Relaxed surfaces of MgHg2CdSe4 (I-42m)

Miller indices refer to the conventional cell with roughly a = 6.2 Å, c = 12.3 Å. A slab's termination, or an adsorbate's site, needn't be the most stable one. Unless it was free, the lattice is the bulk crystal's, which may come from another functional.

A (001) slab (2 Cd, 4 Hg, 2 Mg and 8 Se atoms), relaxed in r2SCAN+rVV10:
16
Lattice="6.0971 0 0 0 6.0971 0 0 0 26.4549" pbc="T T F"
Hg 0 3.049 8.533
Se 4.4 1.282 8.681
Se 1.698 4.815 8.681
Mg 0 0 10.202
Cd 3.049 3.049 10.203
Se 1.395 1.586 11.684
Se 4.703 4.511 11.684
Hg 3.049 0 12.937
Hg 0 3.049 13.517
Se 4.443 1.463 14.771
Se 1.654 4.634 14.771
Cd 0 0 16.252
Mg 3.049 3.049 16.253
Se 1.351 1.767 17.774
Se 4.746 4.33 17.774
Hg 3.049 0 17.922

A (001) slab with H2O added as an adsorbate (2 Cd, 2 H, 4 Hg, 2 Mg, 1 O and 8 Se atoms), relaxed in r2SCAN+rVV10 with the first 11 atoms held:
19
Lattice="6.0971 0 0 0 6.0971 0 0 0 26.4549" pbc="T T F"
Hg 0 3.049 7.283
Se 4.4 1.282 7.431
Se 1.698 4.815 7.431
Mg 0 0 8.952
Cd 3.049 3.049 8.953
Se 1.395 1.586 10.434
Se 4.703 4.511 10.434
Hg 3.049 0 11.687
Hg 0 3.049 12.267
Se 4.443 1.463 13.521
Se 1.654 4.634 13.521
Mg 3.033 3.023 15.002
Cd 6.062 6.072 14.992
Se 1.325 1.76 16.5
Se 4.722 4.328 16.523
Hg 2.96 6.035 16.792
H 1.637 3.688 18.336
H 0.547 4.743 18.265
O 1.483 4.631 18.49
